Relaxed structures from a DFT study of atomic N adsorbed on Rh(111) precovered with 7.9 NH per nm²

They can include metastable forms and reference structures, such as a clean host or a free molecule. Learned potentials proposed many of the starting structures, and made any amorphous part.

A slab (H8N9Rh64), relaxed in rev-vdW-DF2 with the first 32 atoms held:
81
Lattice="10.7803 0 0 -5.3901 9.336 0 0 0 22.5" pbc="T T F"
Rh 0 1.556 6
Rh 2.695 1.556 6
Rh 5.39 1.556 6
Rh 8.085 1.556 6
Rh -1.347 3.89 6
Rh 1.347 3.89 6
Rh 4.043 3.89 6
Rh 6.738 3.89 6
Rh -2.695 6.224 6
Rh 0 6.224 6
Rh 2.695 6.224 6
Rh 5.39 6.224 6
Rh -4.043 8.558 6
Rh -1.348 8.558 6
Rh 1.348 8.558 6
Rh 4.043 8.558 6
Rh 1.347 0.778 8.2
Rh 4.043 0.778 8.2
Rh 6.738 0.778 8.2
Rh 9.433 0.778 8.2
Rh 0 3.112 8.2
Rh 2.695 3.112 8.2
Rh 5.39 3.112 8.2
Rh 8.085 3.112 8.2
Rh -1.347 5.446 8.2
Rh 1.347 5.446 8.2
Rh 4.043 5.446 8.2
Rh 6.738 5.446 8.2
Rh -2.695 7.78 8.2
Rh 0 7.78 8.2
Rh 2.695 7.78 8.2
Rh 5.39 7.78 8.2
Rh 8.087 0.007 10.344
Rh -1.342 2.323 10.346
Rh 4.036 2.326 10.344
Rh -0.005 4.666 10.348
Rh 5.388 0.007 10.358
Rh 1.351 2.327 10.4
Rh 6.738 2.311 10.44
Rh -2.697 4.67 10.362
Rh 2.698 4.672 10.353
Rh 5.394 4.668 10.361
Rh -4.038 7.011 10.4
Rh -1.338 6.998 10.38
Rh 1.354 7.016 10.408
Rh 4.041 6.995 10.375
Rh -2.679 9.331 10.389
Rh 5.378 9.331 10.377
Rh -1.345 3.879 12.531
Rh 1.34 3.939 12.522
Rh 4.031 3.889 12.51
Rh 6.731 3.906 12.568
Rh 4.036 8.547 12.646
Rh -4.055 8.631 12.576
Rh 1.359 8.603 12.641
Rh 0.014 1.593 12.742
Rh 5.386 1.641 12.737
Rh 8.091 1.603 12.698
Rh -2.73 6.213 12.676
Rh -0.004 6.198 12.718
Rh 2.696 6.191 12.733
Rh 5.408 6.225 12.69
Rh -1.351 8.526 12.697
Rh 2.683 1.587 12.755
N 8.103 0.024 13.812
N 5.38 0.039 13.854
N 1.341 0.721 13.931
N -1.331 2.485 13.893
N 4.016 2.524 13.898
N 1.342 5.348 13.911
N 6.732 5.363 13.898
N -1.401 6.95 13.903
N 4.066 6.989 13.896
H 5.455 0.01 14.88
H -1.369 2.492 14.92
H 4.035 2.583 14.925
H 1.336 5.29 14.937
H 6.743 5.359 14.925
H -1.407 6.965 14.931
H 4.043 7.069 14.921
H 1.323 0.68 14.957

A slab (H8N9Rh64), relaxed in rev-vdW-DF2 with the first 32 atoms held:
81
Lattice="10.7803 0 0 -5.3901 9.336 0 0 0 22.5" pbc="T T F"
Rh 0 1.556 6
Rh 2.695 1.556 6
Rh 5.39 1.556 6
Rh 8.085 1.556 6
Rh -1.347 3.89 6
Rh 1.347 3.89 6
Rh 4.043 3.89 6
Rh 6.738 3.89 6
Rh -2.695 6.224 6
Rh 0 6.224 6
Rh 2.695 6.224 6
Rh 5.39 6.224 6
Rh -4.043 8.558 6
Rh -1.348 8.558 6
Rh 1.348 8.558 6
Rh 4.043 8.558 6
Rh 1.347 0.778 8.2
Rh 4.043 0.778 8.2
Rh 6.738 0.778 8.2
Rh 9.433 0.778 8.2
Rh 0 3.112 8.2
Rh 2.695 3.112 8.2
Rh 5.39 3.112 8.2
Rh 8.085 3.112 8.2
Rh -1.347 5.446 8.2
Rh 1.347 5.446 8.2
Rh 4.043 5.446 8.2
Rh 6.738 5.446 8.2
Rh -2.695 7.78 8.2
Rh 0 7.78 8.2
Rh 2.695 7.78 8.2
Rh 5.39 7.78 8.2
Rh 5.398 0.005 10.345
Rh 4.045 7.002 10.349
Rh 2.701 0.011 10.358
Rh 10.775 0.005 10.385
Rh -1.346 2.332 10.377
Rh 1.341 2.335 10.393
Rh 4.043 2.324 10.353
Rh 6.743 2.328 10.403
Rh -0.003 4.663 10.352
Rh 2.701 4.673 10.367
Rh 5.387 4.67 10.357
Rh 8.084 4.662 10.366
Rh -4.035 7.009 10.413
Rh -1.341 6.999 10.399
Rh 1.347 7.002 10.399
Rh 2.706 9.334 10.373
Rh 4.051 3.853 12.529
Rh 6.707 3.921 12.537
Rh 4.047 8.532 12.531
Rh 1.36 3.932 12.557
Rh -1.347 8.518 12.638
Rh 1.283 8.592 12.562
Rh 8.057 1.536 12.699
Rh -0.048 1.577 12.669
Rh 2.688 1.627 12.697
Rh 5.362 1.55 12.72
Rh -1.365 3.864 12.665
Rh 0.068 6.244 12.723
Rh 5.327 6.235 12.693
Rh 2.72 6.257 12.705
Rh -4.006 8.604 12.71
Rh -2.757 6.266 12.846
N 6.711 0.706 13.905
N 1.317 0.872 13.888
N 9.395 2.338 13.911
N 4.035 2.44 13.903
N 6.596 5.329 13.893
N -1.298 5.412 13.877
N 1.428 5.378 13.886
N 4.035 7.132 13.906
N -2.605 7.924 13.901
H 6.7 0.674 14.931
H 1.356 0.83 14.915
H 9.411 2.353 14.94
H 4.013 2.478 14.93
H 6.566 5.303 14.92
H -1.256 5.398 14.905
H 1.4 5.353 14.912
H 4.051 7.169 14.933

A slab (H8N9Rh64), relaxed in rev-vdW-DF2 with the first 32 atoms held:
81
Lattice="10.7803 0 0 -5.3901 9.336 0 0 0 22.5" pbc="T T F"
Rh 0 1.556 6
Rh 2.695 1.556 6
Rh 5.39 1.556 6
Rh 8.085 1.556 6
Rh -1.347 3.89 6
Rh 1.347 3.89 6
Rh 4.043 3.89 6
Rh 6.738 3.89 6
Rh -2.695 6.224 6
Rh 0 6.224 6
Rh 2.695 6.224 6
Rh 5.39 6.224 6
Rh -4.043 8.558 6
Rh -1.348 8.558 6
Rh 1.348 8.558 6
Rh 4.043 8.558 6
Rh 1.347 0.778 8.2
Rh 4.043 0.778 8.2
Rh 6.738 0.778 8.2
Rh 9.433 0.778 8.2
Rh 0 3.112 8.2
Rh 2.695 3.112 8.2
Rh 5.39 3.112 8.2
Rh 8.085 3.112 8.2
Rh -1.347 5.446 8.2
Rh 1.347 5.446 8.2
Rh 4.043 5.446 8.2
Rh 6.738 5.446 8.2
Rh -2.695 7.78 8.2
Rh 0 7.78 8.2
Rh 2.695 7.78 8.2
Rh 5.39 7.78 8.2
Rh 0.008 0.005 10.357
Rh 2.691 0.001 10.356
Rh 8.081 0.004 10.36
Rh -1.343 2.343 10.395
Rh 1.346 2.332 10.359
Rh 4.038 2.342 10.394
Rh 6.74 2.322 10.394
Rh -2.687 4.677 10.364
Rh 0.009 4.668 10.405
Rh 2.681 4.67 10.386
Rh 5.399 4.674 10.38
Rh -1.342 6.996 10.394
Rh 1.351 6.998 10.359
Rh 4.044 6.992 10.388
Rh 6.739 6.987 10.355
Rh 0.003 9.335 10.357
Rh 1.351 3.835 12.546
Rh -4.043 8.527 12.521
Rh -1.349 8.6 12.522
Rh 4.045 8.588 12.501
Rh 1.347 8.574 12.551
Rh 2.665 1.539 12.732
Rh 8.083 1.489 12.747
Rh -1.35 3.944 12.697
Rh 4.057 3.913 12.687
Rh 6.694 3.853 12.682
Rh -2.711 6.27 12.718
Rh 0.036 6.261 12.676
Rh 2.658 6.252 12.683
Rh 5.393 6.27 12.725
Rh 0.016 1.539 12.752
Rh 5.382 1.551 12.754
N 9.459 0.618 13.903
N 4.002 0.655 13.896
N 1.349 2.436 13.924
N 5.36 3.118 13.896
N 8.091 3.096 13.856
N -1.307 5.523 13.897
N 4.006 5.502 13.892
N -4.05 7.135 13.911
N 1.343 7.138 13.891
H 4.021 0.648 14.923
H 9.444 0.556 14.928
H 8.023 3.126 14.882
H 4.03 5.434 14.918
H -1.304 5.503 14.925
H -4.049 7.199 14.937
H 1.335 7.159 14.919
H 1.371 2.489 14.95

A slab (H8N9Rh64), relaxed in rev-vdW-DF2 with the first 32 atoms held:
81
Lattice="10.7803 0 0 -5.3901 9.336 0 0 0 22.5" pbc="T T F"
Rh 0 1.556 6
Rh 2.695 1.556 6
Rh 5.39 1.556 6
Rh 8.085 1.556 6
Rh -1.347 3.89 6
Rh 1.347 3.89 6
Rh 4.043 3.89 6
Rh 6.738 3.89 6
Rh -2.695 6.224 6
Rh 0 6.224 6
Rh 2.695 6.224 6
Rh 5.39 6.224 6
Rh -4.043 8.558 6
Rh -1.348 8.558 6
Rh 1.348 8.558 6
Rh 4.043 8.558 6
Rh 1.347 0.778 8.2
Rh 4.043 0.778 8.2
Rh 6.738 0.778 8.2
Rh 9.433 0.778 8.2
Rh 0 3.112 8.2
Rh 2.695 3.112 8.2
Rh 5.39 3.112 8.2
Rh 8.085 3.112 8.2
Rh -1.347 5.446 8.2
Rh 1.347 5.446 8.2
Rh 4.043 5.446 8.2
Rh 6.738 5.446 8.2
Rh -2.695 7.78 8.2
Rh 0 7.78 8.2
Rh 2.695 7.78 8.2
Rh 5.39 7.78 8.2
Rh 0.004 4.663 10.341
Rh 4.045 7.001 10.349
Rh 2.698 0.011 10.355
Rh 5.385 0.003 10.384
Rh 1.338 2.337 10.379
Rh 4.035 2.33 10.363
Rh 6.735 2.329 10.388
Rh 9.433 2.325 10.376
Rh -2.675 4.664 10.387
Rh 2.692 4.69 10.389
Rh 5.38 4.664 10.364
Rh -4.044 7.005 10.396
Rh -1.342 6.99 10.384
Rh 1.349 7.01 10.36
Rh -5.384 9.328 10.387
Rh 2.702 9.33 10.384
Rh 4.008 3.883 12.543
Rh 6.726 3.914 12.53
Rh 1.352 3.921 12.568
Rh -0.013 6.232 12.649
Rh -1.369 8.546 12.551
Rh 4.063 8.509 12.552
Rh -0.063 1.52 12.662
Rh 8.024 1.538 12.665
Rh 2.676 1.61 12.735
Rh 5.34 1.585 12.709
Rh -1.351 3.867 12.705
Rh -2.689 6.187 12.745
Rh 2.679 6.236 12.718
Rh 5.38 6.191 12.738
Rh -4.019 8.569 12.735
Rh 1.296 8.563 12.66
N 0.059 4.647 13.84
N 1.289 7.05 13.85
N 1.295 0.834 13.907
N 6.691 0.772 13.908
N 9.362 2.274 13.887
N 4.022 2.467 13.914
N 6.718 5.307 13.901
N 4.061 7.087 13.89
N -2.582 7.796 13.88
H 6.707 0.749 14.934
H 1.273 0.826 14.935
H 9.381 2.273 14.916
H 4.014 2.517 14.941
H 0.14 4.692 14.864
H 6.725 5.27 14.927
H 3.964 7.15 14.911
H -2.547 7.835 14.906
